Relaxed structures: Fd-3m PrPt2(111) on P63/mmc Li3As(0001)

4 cells of PrPt2(111) on 7 of Li3As(0001), with [01-1] along [5-4-10]; the film is strained by +4.6% and +4.6% in the plane and −3.8% along its normal. The learned potential PET-MAD placed the film on the substrate, for up to three pairs of terminations. DFT then relaxed up to 6 Å on each side of the interface, with the rest of the substrate held and the rest of the film rigid, and the same atoms of each slab alone.

The interface (42 As, 126 Li, 24 Pr and 48 Pt atoms), relaxed in r2SCAN+rVV10:
240
Lattice="-2.1725 11.2885 0 -8.6899 -7.5257 0 0 0 50.4" pbc="T T F"
Li -8.688 -2.509 7.689
Li -4.343 -2.509 7.689
Li -6.516 1.254 7.689
Li -2.171 1.254 7.689
Li -8.688 5.017 7.689
Li -4.343 5.017 7.689
Li -2.171 8.78 7.689
As -8.69 -5.018 8.835
As -6.517 -1.255 8.835
As -2.172 -1.255 8.835
As -8.69 2.508 8.835
As -4.345 2.508 8.835
As -6.517 6.271 8.835
As -2.172 6.271 8.835
Li -6.518 -3.764 8.951
Li -8.691 -0.001 8.951
Li -4.346 -0.001 8.951
Li -0.001 -0.001 8.951
Li -6.518 3.762 8.951
Li -2.173 3.762 8.951
Li -4.346 7.524 8.951
Li -8.693 -2.511 10.179
Li -4.348 -2.511 10.179
Li -6.521 1.252 10.179
Li -2.176 1.252 10.179
Li -8.693 5.015 10.179
Li -4.348 5.015 10.179
Li -2.176 8.778 10.179
Li -8.694 -5.017 11.441
Li -6.521 -1.254 11.441
Li -2.176 -1.254 11.441
Li -8.694 2.509 11.441
Li -4.349 2.509 11.441
Li -6.521 6.271 11.441
Li -2.176 6.271 11.441
Li -6.517 -3.763 12.72
As -8.69 -2.509 12.72
As -4.345 -2.509 12.72
Li -8.69 0 12.72
Li -4.345 0 12.72
Li 0 0 12.72
As -6.517 1.254 12.72
As -2.172 1.254 12.72
Li -6.517 3.763 12.72
Li -2.172 3.763 12.72
As -8.69 5.017 12.72
As -4.345 5.017 12.72
Li -4.345 7.526 12.72
As -2.172 8.78 12.72
Li -8.69 -5.017 14.004
Li -6.517 -1.254 14.004
Li -2.172 -1.254 14.004
Li -8.69 2.509 14.004
Li -4.345 2.509 14.004
Li -6.517 6.271 14.004
Li -2.172 6.271 14.004
Li -8.69 -2.509 15.309
Li -4.345 -2.509 15.309
Li -6.517 1.254 15.309
Li -2.172 1.254 15.309
Li -8.69 5.017 15.309
Li -4.345 5.017 15.309
Li -2.172 8.78 15.309
As -8.69 -5.017 16.594
Li -6.517 -3.763 16.594
As -6.517 -1.254 16.594
As -2.172 -1.254 16.594
Li -8.69 0 16.594
Li -4.345 0 16.594
Li 0 0 16.594
As -8.69 2.509 16.594
As -4.345 2.509 16.594
Li -6.517 3.763 16.594
Li -2.172 3.763 16.594
As -6.517 6.271 16.594
As -2.172 6.271 16.594
Li -4.345 7.526 16.594
Li -8.69 -2.509 17.878
Li -4.345 -2.509 17.878
Li -6.517 1.254 17.878
Li -2.172 1.254 17.878
Li -8.69 5.017 17.878
Li -4.345 5.017 17.878
Li -2.172 8.78 17.878
Li -8.69 -5.017 19.183
Li -6.517 -1.254 19.183
Li -2.172 -1.254 19.183
Li -8.69 2.509 19.183
Li -4.345 2.509 19.183
Li -6.517 6.271 19.183
Li -2.172 6.271 19.183
Li -6.517 -3.763 20.468
As -8.69 -2.509 20.468
As -4.345 -2.509 20.468
Li -8.69 0 20.468
Li -4.345 0 20.468
Li 0 0 20.468
As -6.517 1.254 20.468
As -2.172 1.254 20.468
Li -6.517 3.763 20.468
Li -2.172 3.763 20.468
As -8.69 5.017 20.468
As -4.345 5.017 20.468
Li -4.345 7.526 20.468
As -2.172 8.78 20.468
Li -8.69 -5.017 21.752
Li -6.517 -1.254 21.752
Li -2.172 -1.254 21.752
Li -8.69 2.509 21.752
Li -4.345 2.509 21.752
Li -6.517 6.271 21.752
Li -2.172 6.271 21.752
Li -8.69 -2.509 23.057
Li -4.345 -2.509 23.057
Li -6.517 1.254 23.057
Li -2.172 1.254 23.057
Li -8.69 5.017 23.057
Li -4.345 5.017 23.057
Li -2.172 8.78 23.057
As -8.69 -5.017 24.342
Li -6.517 -3.763 24.342
As -6.517 -1.254 24.342
As -2.172 -1.254 24.342
Li -8.69 0 24.342
Li -4.345 0 24.342
Li 0 0 24.342
As -8.69 2.509 24.342
As -4.345 2.509 24.342
Li -6.517 3.763 24.342
Li -2.172 3.763 24.342
As -6.517 6.271 24.342
As -2.172 6.271 24.342
Li -4.345 7.526 24.342
Li -6.603 1.214 25.544
Li -8.711 -2.465 25.63
Li -4.4 -2.499 25.583
Li -2.095 1.314 25.562
Li -8.668 5.007 25.613
Li -4.321 5.006 25.635
Li -2.099 8.751 25.669
Li -4.374 2.231 26.721
Li -2.264 -1.058 26.812
Li -8.536 -5.032 26.941
Li -8.701 2.549 27.049
Li -6.487 -1.269 27.071
Li -6.525 6.32 27.131
Li -4.255 7.591 27.411
Li -2.015 6.358 27.584
Li -2.172 3.753 27.72
Li -6.397 3.899 27.917
As -6.467 1.342 28.025
As -4.211 -2.546 28.089
Li -6.422 -3.77 28.233
As -8.644 -2.602 28.19
As -2.251 1.3 28.164
As -8.639 5.023 28.174
As -4.25 5.127 28.201
Li -4.435 -0.078 28.284
Li -8.528 0 28.344
Li -8.656 -7.394 28.381
As -2.224 8.855 28.389
Li -4.471 2.607 28.99
Li -2.264 -1.141 29.223
Li -9.032 -4.767 29.603
Li -2.081 4.968 30.349
Pt -4.391 -1.724 30.417
Pt -9.834 0.284 30.436
Li -5.906 0.486 30.448
Pr -7.842 2.745 30.371
Pt -5.085 4.412 30.441
Pt -7.452 -6.371 30.541
Li -7.324 6.123 30.472
Pr -4.26 7.367 30.589
Li -2.316 10.221 30.739
Pr -7.492 -2.153 30.936
Pr -2.816 1.367 31.166
Pt -2.411 -1.355 32.431
Pt -5.664 2.46 32.439
Pt -0.859 3.474 32.394
Pt -7.875 0.514 32.484
Pt -6.887 -4.782 32.631
Pt -0.327 0.67 32.645
Pt -3.533 4.277 32.618
Pt -1.336 6.211 32.59
Pt -4.534 -3.207 32.658
Pt -5.109 -0.378 32.654
Pt -6.224 5.268 32.713
Pt -1.898 8.941 32.796
Pr -8.475 3.471 33.925
Pr -4.045 7.117 34.142
Pr -7.353 -2.175 34.268
Pr -3.063 1.576 34.336
Pt -6.326 0.977 34.678
Pt -1.891 4.659 34.703
Pt -7.404 6.554 34.734
Pt -3.134 10.356 34.715
Pr -8.457 -5.354 35.21
Pr -4.048 -1.638 35.218
Pr -5.284 4.04 35.237
Pr -9.529 0.361 35.283
Pt -6.306 -3.47 36.873
Pt -9.023 -2.528 36.876
Pt -6.853 -0.65 36.873
Pt -1.962 0.293 36.873
Pt -4.678 1.234 36.876
Pt -7.393 2.174 36.873
Pt -10.109 3.116 36.876
Pt -2.508 3.113 36.873
Pt -7.939 4.995 36.873
Pt -3.048 5.937 36.873
Pt -5.764 6.879 36.876
Pt -3.594 8.758 36.873
Pr -8.468 -5.353 38.528
Pr -4.123 -1.59 38.528
Pr -9.554 0.291 38.528
Pr -5.209 4.054 38.528
Pt -7.395 -2.21 39.054
Pt -3.05 1.553 39.054
Pt -8.481 3.434 39.054
Pt -4.136 7.197 39.054
Pr -6.293 0.922 39.484
Pr -1.948 4.685 39.484
Pr -7.379 6.566 39.484
Pr -3.034 10.329 39.484
Pt -8.226 -3.752 41.176
Pt -5.784 -2.062 41.243
Pt -8.493 -0.852 41.188
Pt -3.881 0.011 41.176
Pt -1.439 1.701 41.243
Pt -9.312 1.892 41.176
Pt -4.148 2.911 41.188
Pt -6.87 3.583 41.243
Pt -9.58 4.793 41.188
Pt -4.967 5.655 41.176
Pt -2.525 7.346 41.243
Pt -5.235 8.556 41.188
Pr -5.959 -4.537 42.699
Pr -1.614 -0.774 42.699
Pr -7.045 1.108 42.699
Pr -2.7 4.871 42.699

The strained slab of Fd-3m PrPt2(111) alone (24 Pr and 48 Pt atoms), relaxed in r2SCAN+rVV10:
72
Lattice="-2.1725 11.2885 0 -8.6899 -7.5257 0 0 0 25.6" pbc="T T F"
Pr -6.329 -3.436 6.608
Pr -1.946 0.349 6.599
Pr -5.923 0.523 6.655
Pt -4.02 -1.676 6.797
Pt -8.241 -5.581 6.911
Pt -8.096 -1.478 7.344
Pt -3.657 2.381 7.298
Pr -4.21 7.317 7.394
Pr -8.551 3.561 8.195
Pt -8.02 0.709 8.926
Pt -5.817 2.62 8.918
Pt -6.213 5.433 8.927
Pt -2.053 9.057 8.919
Pt -4.499 -3.204 9.021
Pt -2.445 -1.415 9.022
Pt -0.819 3.444 8.982
Pt -3.65 4.538 9.005
Pt -1.552 6.387 9.024
Pt -6.81 -4.939 9.113
Pt -5.085 -0.469 9.127
Pt -0.399 0.631 9.111
Pr -7.506 -2.156 10.216
Pr -3.043 1.712 10.175
Pr -4.026 7.11 10.751
Pt -6.267 0.924 11.077
Pt -1.938 4.697 11.117
Pt -7.338 6.646 11.147
Pt -3.098 10.32 11.144
Pr -9.367 0.789 11.484
Pr -5.693 3.956 11.477
Pr -8.311 -5.515 11.595
Pr -4.144 -1.522 11.663
Pt -6.278 -3.452 13.27
Pt -8.995 -2.51 13.273
Pt -6.825 -0.632 13.27
Pt -1.933 0.311 13.27
Pt -4.65 1.252 13.273
Pt -7.365 2.192 13.27
Pt -10.081 3.134 13.273
Pt -2.48 3.131 13.27
Pt -7.911 5.013 13.27
Pt -3.02 5.955 13.27
Pt -5.736 6.897 13.273
Pt -3.566 8.776 13.27
Pr -8.44 -5.335 14.926
Pr -4.095 -1.572 14.926
Pr -9.526 0.309 14.926
Pr -5.181 4.072 14.926
Pt -7.366 -2.192 15.451
Pt -3.021 1.571 15.451
Pt -8.453 3.452 15.451
Pt -4.108 7.215 15.451
Pr -6.265 0.94 15.881
Pr -1.92 4.703 15.881
Pr -7.351 6.584 15.881
Pr -3.006 10.347 15.881
Pt -8.198 -3.734 17.573
Pt -5.755 -2.044 17.641
Pt -8.465 -0.834 17.586
Pt -3.853 0.029 17.573
Pt -1.41 1.719 17.641
Pt -9.284 1.91 17.573
Pt -4.12 2.929 17.586
Pt -6.842 3.601 17.641
Pt -9.551 4.811 17.586
Pt -4.939 5.673 17.573
Pt -2.497 7.363 17.641
Pt -5.207 8.574 17.586
Pr -5.931 -4.519 19.097
Pr -1.586 -0.756 19.097
Pr -7.017 1.126 19.097
Pr -2.672 4.889 19.097

The interface (42 As, 126 Li, 24 Pr and 48 Pt atoms), relaxed in r2SCAN+rVV10:
240
Lattice="-2.1725 11.2885 0 -8.6899 -7.5257 0 0 0 50.4" pbc="T T F"
Li -8.688 -2.509 7.617
Li -4.343 -2.509 7.617
Li -6.516 1.254 7.617
Li -2.171 1.254 7.617
Li -8.688 5.017 7.617
Li -4.343 5.017 7.617
Li -2.171 8.78 7.617
As -8.69 -5.018 8.763
As -6.517 -1.255 8.763
As -2.172 -1.255 8.763
As -8.69 2.508 8.763
As -4.345 2.508 8.763
As -6.517 6.271 8.763
As -2.172 6.271 8.763
Li -6.518 -3.764 8.879
Li -8.691 -0.001 8.879
Li -4.346 -0.001 8.879
Li -0.001 -0.001 8.879
Li -6.518 3.762 8.879
Li -2.173 3.762 8.879
Li -4.346 7.524 8.879
Li -8.693 -2.511 10.107
Li -4.348 -2.511 10.107
Li -6.521 1.252 10.107
Li -2.176 1.252 10.107
Li -8.693 5.015 10.107
Li -4.348 5.015 10.107
Li -2.176 8.778 10.107
Li -8.694 -5.017 11.369
Li -6.521 -1.254 11.369
Li -2.176 -1.254 11.369
Li -8.694 2.509 11.369
Li -4.349 2.509 11.369
Li -6.521 6.271 11.369
Li -2.176 6.271 11.369
Li -6.517 -3.763 12.648
As -8.69 -2.509 12.648
As -4.345 -2.509 12.648
Li -8.69 0 12.648
Li -4.345 0 12.648
Li 0 0 12.648
As -6.517 1.254 12.648
As -2.172 1.254 12.648
Li -6.517 3.763 12.648
Li -2.172 3.763 12.648
As -8.69 5.017 12.648
As -4.345 5.017 12.648
Li -4.345 7.526 12.648
As -2.172 8.78 12.648
Li -8.69 -5.017 13.932
Li -6.517 -1.254 13.932
Li -2.172 -1.254 13.932
Li -8.69 2.509 13.932
Li -4.345 2.509 13.932
Li -6.517 6.271 13.932
Li -2.172 6.271 13.932
Li -8.69 -2.509 15.237
Li -4.345 -2.509 15.237
Li -6.517 1.254 15.237
Li -2.172 1.254 15.237
Li -8.69 5.017 15.237
Li -4.345 5.017 15.237
Li -2.172 8.78 15.237
As -8.69 -5.017 16.522
Li -6.517 -3.763 16.522
As -6.517 -1.254 16.522
As -2.172 -1.254 16.522
Li -8.69 0 16.522
Li -4.345 0 16.522
Li 0 0 16.522
As -8.69 2.509 16.522
As -4.345 2.509 16.522
Li -6.517 3.763 16.522
Li -2.172 3.763 16.522
As -6.517 6.271 16.522
As -2.172 6.271 16.522
Li -4.345 7.526 16.522
Li -8.69 -2.509 17.806
Li -4.345 -2.509 17.806
Li -6.517 1.254 17.806
Li -2.172 1.254 17.806
Li -8.69 5.017 17.806
Li -4.345 5.017 17.806
Li -2.172 8.78 17.806
Li -8.69 -5.017 19.111
Li -6.517 -1.254 19.111
Li -2.172 -1.254 19.111
Li -8.69 2.509 19.111
Li -4.345 2.509 19.111
Li -6.517 6.271 19.111
Li -2.172 6.271 19.111
Li -6.517 -3.763 20.396
As -8.69 -2.509 20.396
As -4.345 -2.509 20.396
Li -8.69 0 20.396
Li -4.345 0 20.396
Li 0 0 20.396
As -6.517 1.254 20.396
As -2.172 1.254 20.396
Li -6.517 3.763 20.396
Li -2.172 3.763 20.396
As -8.69 5.017 20.396
As -4.345 5.017 20.396
Li -4.345 7.526 20.396
As -2.172 8.78 20.396
Li -8.69 -5.017 21.68
Li -6.517 -1.254 21.68
Li -2.172 -1.254 21.68
Li -8.69 2.509 21.68
Li -4.345 2.509 21.68
Li -6.517 6.271 21.68
Li -2.172 6.271 21.68
Li -8.69 -2.509 22.985
Li -4.345 -2.509 22.985
Li -6.517 1.254 22.985
Li -2.172 1.254 22.985
Li -8.69 5.017 22.985
Li -4.345 5.017 22.985
Li -2.172 8.78 22.985
As -8.69 -5.017 24.27
Li -6.517 -3.763 24.27
As -6.517 -1.254 24.27
As -2.172 -1.254 24.27
Li -8.69 0 24.27
Li -4.345 0 24.27
Li 0 0 24.27
As -8.69 2.509 24.27
As -4.345 2.509 24.27
Li -6.517 3.763 24.27
Li -2.172 3.763 24.27
As -6.517 6.271 24.27
As -2.172 6.271 24.27
Li -4.345 7.526 24.27
Li -8.684 -2.546 25.496
Li -4.311 -2.479 25.5
Li -2.186 1.249 25.526
Li -6.553 1.267 25.487
Li -8.698 5.035 25.52
Li -4.35 5.009 25.54
Li -2.164 8.775 25.529
Li -6.53 6.308 26.845
Li -6.523 -1.246 26.871
Li -4.395 2.488 26.89
Li -2.135 6.244 26.876
Li -8.652 2.493 27.03
Li -8.702 -4.971 27.062
Li -2.2 -1.269 27.085
Li -10.852 3.764 27.373
Li -6.496 -3.685 27.749
Li -8.666 -0.053 27.717
Li -4.413 -0.005 27.737
Li -2.235 3.737 27.696
Li -4.277 7.489 27.686
Li -6.541 3.821 27.778
As -8.704 -2.529 28.026
As -4.31 -2.501 28.035
As -6.567 1.251 28.003
As -2.222 1.191 28.096
As -8.735 5.113 28.089
As -2.089 8.778 28.116
As -4.348 5.012 28.17
Li -6.654 -1.17 29.834
Li -8.567 1.369 29.986
Li -1.864 2.712 30.044
Li -3.664 8.524 30.04
Li -7.794 -4.122 30.06
Li -3.545 -0.91 30.09
Li -7.866 4.012 30.102
Pr -6.395 6.597 30.126
Pr -1.817 6.057 30.245
Pr -4.883 2.323 30.259
Pr -0.159 0.094 30.467
Pt -6.552 -5.587 32.041
Pt -7.926 -0.091 32.036
Pt -1.835 8.524 32.046
Pt -7.029 -2.711 32.124
Pt -2.207 -1.677 32.126
Pt -5.169 -0.578 32.082
Pt -2.807 1.074 32.052
Pt -0.584 2.77 32.107
Pt -8.463 2.891 32.131
Pt -3.192 3.968 32.057
Pt -6.037 4.486 32.051
Pt -4.082 6.732 32.061
Pr -4.46 -3.499 33.488
Pr -5.749 1.908 33.613
Pr -1.104 5.623 33.609
Pr -0.122 0.087 33.792
Pt -7.699 -4.327 34.2
Pt -3.429 -0.523 34.195
Pt -8.843 1.271 34.203
Pt -4.483 5.102 34.19
Pr -2.425 2.572 34.712
Pr -7.688 4.589 34.705
Pr -3.385 8.142 34.722
Pr -6.653 -1.196 34.769
Pt -8.297 -5.894 36.352
Pt -6.122 -4.01 36.355
Pt -8.837 -3.07 36.352
Pt -3.952 -2.131 36.352
Pt -9.383 -0.249 36.352
Pt -1.777 -0.247 36.355
Pt -4.492 0.693 36.352
Pt -7.208 1.635 36.355
Pt -9.923 2.574 36.352
Pt -5.039 3.514 36.352
Pt -2.864 5.397 36.355
Pt -5.579 6.337 36.352
Pr -6.677 -1.196 38.019
Pr -2.332 2.567 38.019
Pr -7.763 4.448 38.019
Pr -3.418 8.211 38.019
Pt -4.501 -3.704 38.505
Pt -0.156 0.058 38.505
Pt -5.587 1.94 38.505
Pt -1.242 5.703 38.505
Pr -7.753 -4.332 39.038
Pr -3.408 -0.569 39.038
Pr -8.839 1.312 39.038
Pr -4.494 5.075 39.038
Pt -5.596 -2.455 40.629
Pt -6.158 0.384 40.616
Pt -1.25 1.308 40.629
Pt -6.682 3.189 40.629
Pt -1.813 4.147 40.616
Pt -7.244 6.029 40.616
Pt -2.337 6.952 40.629
Pt -2.899 9.791 40.616
Pt -8.315 -1.527 40.67
Pt -3.97 2.236 40.67
Pt -9.402 4.118 40.67
Pt -5.057 7.881 40.67
Pr -8.187 -4.453 42.466
Pr -3.842 -0.69 42.466
Pr -9.273 1.191 42.466
Pr -4.928 4.954 42.466
Pt -6.585 -1.138 42.791
Pt -2.24 2.625 42.791
Pt -7.671 4.507 42.791
Pt -3.326 8.27 42.791

The strained slab of Fd-3m PrPt2(111) alone (24 Pr and 48 Pt atoms), relaxed in r2SCAN+rVV10:
72
Lattice="-2.1725 11.2885 0 -8.6899 -7.5257 0 0 0 25.92" pbc="T T F"
Pr -7.809 4.62 6.444
Pr -5.276 -2.848 7.034
Pr -5.619 1.737 7.178
Pr -1.467 5.706 7.16
Pr -0.412 0.029 8.17
Pt -6.725 -5.128 8.442
Pt -8.418 2.737 8.443
Pt -7.657 -2.553 8.648
Pt -7.799 0.096 8.569
Pt -3.392 3.896 8.623
Pt -6.089 4.522 8.637
Pt -1.819 8.412 8.639
Pt -2.692 -2.116 8.664
Pt -5.162 -0.706 8.746
Pt -3.135 1.204 8.709
Pt -0.842 2.948 8.688
Pt -3.908 6.599 8.68
Pr -6.533 7.296 10.28
Pr -5.644 2.095 10.48
Pr -1.446 5.732 10.453
Pt -7.74 -4.253 10.792
Pt -3.435 -0.551 10.79
Pt -8.783 1.277 10.77
Pt -4.514 5.053 10.829
Pr -8.42 4.345 11.013
Pr -3.303 8.708 11.179
Pr -6.667 -1.26 11.296
Pr -2.059 2.248 11.255
Pt -8.303 -5.893 12.973
Pt -6.128 -4.009 12.976
Pt -8.843 -3.07 12.973
Pt -3.958 -2.131 12.973
Pt -9.389 -0.249 12.973
Pt -1.783 -0.247 12.976
Pt -4.498 0.693 12.973
Pt -7.214 1.635 12.976
Pt -9.929 2.575 12.973
Pt -5.044 3.514 12.973
Pt -2.869 5.398 12.976
Pt -5.584 6.338 12.973
Pr -6.683 -1.196 14.64
Pr -2.338 2.567 14.64
Pr -7.769 4.448 14.64
Pr -3.424 8.211 14.64
Pt -4.506 -3.704 15.126
Pt -0.161 0.059 15.126
Pt -5.592 1.94 15.126
Pt -1.248 5.703 15.126
Pr -7.759 -4.332 15.659
Pr -3.414 -0.569 15.659
Pr -8.845 1.313 15.659
Pr -4.5 5.075 15.659
Pt -5.601 -2.455 17.25
Pt -6.163 0.385 17.237
Pt -1.256 1.308 17.25
Pt -6.687 3.19 17.25
Pt -1.819 4.147 17.237
Pt -7.25 6.029 17.237
Pt -2.342 6.953 17.25
Pt -2.905 9.792 17.237
Pt -8.321 -1.526 17.291
Pt -3.976 2.237 17.291
Pt -9.407 4.118 17.291
Pt -5.062 7.881 17.291
Pr -8.193 -4.453 19.087
Pr -3.848 -0.69 19.087
Pr -9.279 1.191 19.087
Pr -4.934 4.954 19.087
Pt -6.59 -1.137 19.412
Pt -2.245 2.625 19.412
Pt -7.676 4.507 19.412
Pt -3.331 8.27 19.412

The interface (42 As, 126 Li, 24 Pr and 48 Pt atoms), relaxed in r2SCAN+rVV10:
240
Lattice="-2.1725 11.2885 0 -8.6899 -7.5257 0 0 0 48" pbc="T T F"
Li -8.688 -2.509 6.588
Li -4.343 -2.509 6.588
Li -6.516 1.254 6.588
Li -2.171 1.254 6.588
Li -8.688 5.017 6.588
Li -4.343 5.017 6.588
Li -2.171 8.78 6.588
As -8.69 -5.018 7.734
As -6.517 -1.255 7.734
As -2.172 -1.255 7.734
As -8.69 2.508 7.734
As -4.345 2.508 7.734
As -6.517 6.271 7.734
As -2.172 6.271 7.734
Li -6.518 -3.764 7.85
Li -8.691 -0.001 7.85
Li -4.346 -0.001 7.85
Li -0.001 -0.001 7.85
Li -6.518 3.762 7.85
Li -2.173 3.762 7.85
Li -4.346 7.524 7.85
Li -8.693 -2.511 9.078
Li -4.348 -2.511 9.078
Li -6.521 1.252 9.078
Li -2.176 1.252 9.078
Li -8.693 5.015 9.078
Li -4.348 5.015 9.078
Li -2.176 8.778 9.078
Li -8.694 -5.017 10.34
Li -6.521 -1.254 10.34
Li -2.176 -1.254 10.34
Li -8.694 2.509 10.34
Li -4.349 2.509 10.34
Li -6.521 6.271 10.34
Li -2.176 6.271 10.34
Li -6.517 -3.763 11.619
As -8.69 -2.509 11.619
As -4.345 -2.509 11.619
Li -8.69 0 11.619
Li -4.345 0 11.619
Li 0 0 11.619
As -6.517 1.254 11.619
As -2.172 1.254 11.619
Li -6.517 3.763 11.619
Li -2.172 3.763 11.619
As -8.69 5.017 11.619
As -4.345 5.017 11.619
Li -4.345 7.526 11.619
As -2.172 8.78 11.619
Li -8.69 -5.017 12.903
Li -6.517 -1.254 12.903
Li -2.172 -1.254 12.903
Li -8.69 2.509 12.903
Li -4.345 2.509 12.903
Li -6.517 6.271 12.903
Li -2.172 6.271 12.903
Li -8.69 -2.509 14.208
Li -4.345 -2.509 14.208
Li -6.517 1.254 14.208
Li -2.172 1.254 14.208
Li -8.69 5.017 14.208
Li -4.345 5.017 14.208
Li -2.172 8.78 14.208
As -8.69 -5.017 15.493
Li -6.517 -3.763 15.493
As -6.517 -1.254 15.493
As -2.172 -1.254 15.493
Li -8.69 0 15.493
Li -4.345 0 15.493
Li 0 0 15.493
As -8.69 2.509 15.493
As -4.345 2.509 15.493
Li -6.517 3.763 15.493
Li -2.172 3.763 15.493
As -6.517 6.271 15.493
As -2.172 6.271 15.493
Li -4.345 7.526 15.493
Li -8.69 -2.509 16.777
Li -4.345 -2.509 16.777
Li -6.517 1.254 16.777
Li -2.172 1.254 16.777
Li -8.69 5.017 16.777
Li -4.345 5.017 16.777
Li -2.172 8.78 16.777
Li -8.69 -5.017 18.082
Li -6.517 -1.254 18.082
Li -2.172 -1.254 18.082
Li -8.69 2.509 18.082
Li -4.345 2.509 18.082
Li -6.517 6.271 18.082
Li -2.172 6.271 18.082
Li -6.517 -3.763 19.367
As -8.69 -2.509 19.367
As -4.345 -2.509 19.367
Li -8.69 0 19.367
Li -4.345 0 19.367
Li 0 0 19.367
As -6.517 1.254 19.367
As -2.172 1.254 19.367
Li -6.517 3.763 19.367
Li -2.172 3.763 19.367
As -8.69 5.017 19.367
As -4.345 5.017 19.367
Li -4.345 7.526 19.367
As -2.172 8.78 19.367
Li -8.69 -5.017 20.651
Li -6.517 -1.254 20.651
Li -2.172 -1.254 20.651
Li -8.69 2.509 20.651
Li -4.345 2.509 20.651
Li -6.517 6.271 20.651
Li -2.172 6.271 20.651
Li -8.69 -2.509 21.956
Li -4.345 -2.509 21.956
Li -6.517 1.254 21.956
Li -2.172 1.254 21.956
Li -8.69 5.017 21.956
Li -4.345 5.017 21.956
Li -2.172 8.78 21.956
As -8.69 -5.017 23.241
Li -6.517 -3.763 23.241
As -6.517 -1.254 23.241
As -2.172 -1.254 23.241
Li -8.69 0 23.241
Li -4.345 0 23.241
Li 0 0 23.241
As -8.69 2.509 23.241
As -4.345 2.509 23.241
Li -6.517 3.763 23.241
Li -2.172 3.763 23.241
As -6.517 6.271 23.241
As -2.172 6.271 23.241
Li -4.345 7.526 23.241
Li -8.679 -2.488 24.502
Li -4.368 -2.51 24.511
Li -6.503 1.234 24.512
Li -2.112 1.272 24.46
Li -8.703 4.954 24.46
Li -4.345 5.017 24.541
Li -2.219 8.822 24.462
Li -8.57 -4.905 25.786
Li -2.327 -1.206 25.785
Li -8.655 2.346 25.79
Li -6.52 -1.258 25.858
Li -4.284 2.113 25.963
Li -6.892 6.421 25.96
Li -1.852 6.519 25.961
Li -10.86 3.761 26.35
Li -6.317 3.74 26.925
Li -2.254 3.948 26.945
Li -4.46 7.365 26.927
As -2.072 1.183 26.991
As -8.796 4.965 26.994
As -2.16 8.896 26.997
As -8.687 -2.476 27.096
As -4.374 -2.528 27.101
As -6.486 1.235 27.103
Li -6.563 -3.808 27.579
Li -4.284 -0.022 27.564
Li -8.7 0.061 27.576
As -4.346 5.018 28.058
Li -9.018 -4.836 28.24
Li -2.164 -1.629 28.238
Li -8.365 2.71 28.247
Li -6.513 -1.264 28.372
Li -3.106 2.524 28.869
Li -7.093 5.187 28.853
Li -2.821 7.317 28.864
Pr -0.004 0.006 29.514
Pr -4.238 -3.151 30.192
Pr -9.281 -2.281 30.185
Pr -6.031 1.647 30.189
Pt -1.384 2.468 30.689
Pt -8.006 3.755 30.693
Pt -3.611 8.851 30.683
Pt -6.516 -1.266 30.853
Pr -4.335 4.996 31.13
Pr -7.209 -4.823 31.43
Pr -3.087 -0.085 31.435
Pr -9.267 1.153 31.444
Pt -3.863 2.367 32.781
Pt -6.87 5.867 32.764
Pt -2.316 6.764 32.781
Pt -1.622 4.076 32.948
Pt -4.92 7.84 32.939
Pt -5.458 -2.569 32.987
Pt -8.188 -1.559 32.978
Pt -5.953 0.303 32.988
Pt -6.548 3.076 32.953
Pt -1.034 1.295 33.111
Pt -9.246 3.969 33.1
Pt -2.834 9.749 33.112
Pr -4.362 4.991 34.551
Pr -7.643 -4.36 34.661
Pr -3.325 -0.673 34.671
Pr -8.664 1.218 34.672
Pt -5.374 1.883 35.098
Pt -1.16 5.686 35.096
Pt -6.552 7.427 35.093
Pt -2.192 11.269 35.187
Pr -6.538 -1.269 35.582
Pr -2.193 2.493 35.582
Pr -7.624 4.375 35.582
Pr -3.279 8.138 35.582
Pt -8.164 -5.973 37.251
Pt -5.994 -4.089 37.251
Pt -8.706 -3.149 37.254
Pt -3.819 -2.21 37.251
Pt -9.25 -0.328 37.251
Pt -1.649 -0.326 37.251
Pt -4.361 0.613 37.254
Pt -7.08 1.555 37.251
Pt -9.793 2.495 37.254
Pt -4.905 3.435 37.251
Pt -2.735 5.318 37.251
Pt -5.447 6.258 37.254
Pr -6.537 -1.263 38.916
Pr -2.192 2.5 38.916
Pr -7.624 4.381 38.916
Pr -3.279 8.144 38.916
Pt -7.621 -4.409 39.376
Pt -3.276 -0.646 39.376
Pt -8.707 1.235 39.376
Pt -4.363 4.998 39.376
Pr -4.364 -3.769 40.637
Pr -0.019 -0.006 40.637
Pr -5.45 1.876 40.637
Pr -1.105 5.639 40.637
Pt -7.061 -2.782 41.438
Pt -4.958 -0.958 41.441
Pt -7.584 -0.048 41.447
Pt -2.716 0.981 41.438
Pt -0.613 2.805 41.441
Pt -8.148 2.862 41.438
Pt -3.239 3.714 41.447
Pt -6.044 4.686 41.441
Pt -8.67 5.596 41.447
Pt -3.803 6.625 41.438
Pt -1.699 8.449 41.441
Pt -4.325 9.359 41.447
